Relaxed surfaces of GeAs (C2/m)

Miller indices refer to the conventional cell with roughly a = 14.8 Å, b = 3.8 Å, c = 7.8 Å, beta = 114.8°. A slab's termination, or an adsorbate's site, needn't be the most stable one. Unless it was free, the lattice is the bulk crystal's, which may come from another functional.

A (100) slab (8 As and 8 Ge atoms), relaxed in r2SCAN:
16
Lattice="3.7797 0 0 0 7.8284 0 0 0 24.5542" pbc="T T F"
As 1.89 1.442 6.966
As 0 5.515 7.03
Ge 0 0.039 7.651
Ge 1.89 5.105 8.572
Ge 1.89 2.711 9.125
Ge 0 7.765 10.063
As 0 2.292 10.665
As 1.89 6.363 10.745
As 0 4.585 13.81
As 1.89 0.827 13.889
Ge 1.89 3.183 14.491
Ge 0 0.408 15.43
Ge 0 5.842 15.982
Ge 1.89 3.08 16.903
As 1.89 5.433 17.524
As 0 1.677 17.588
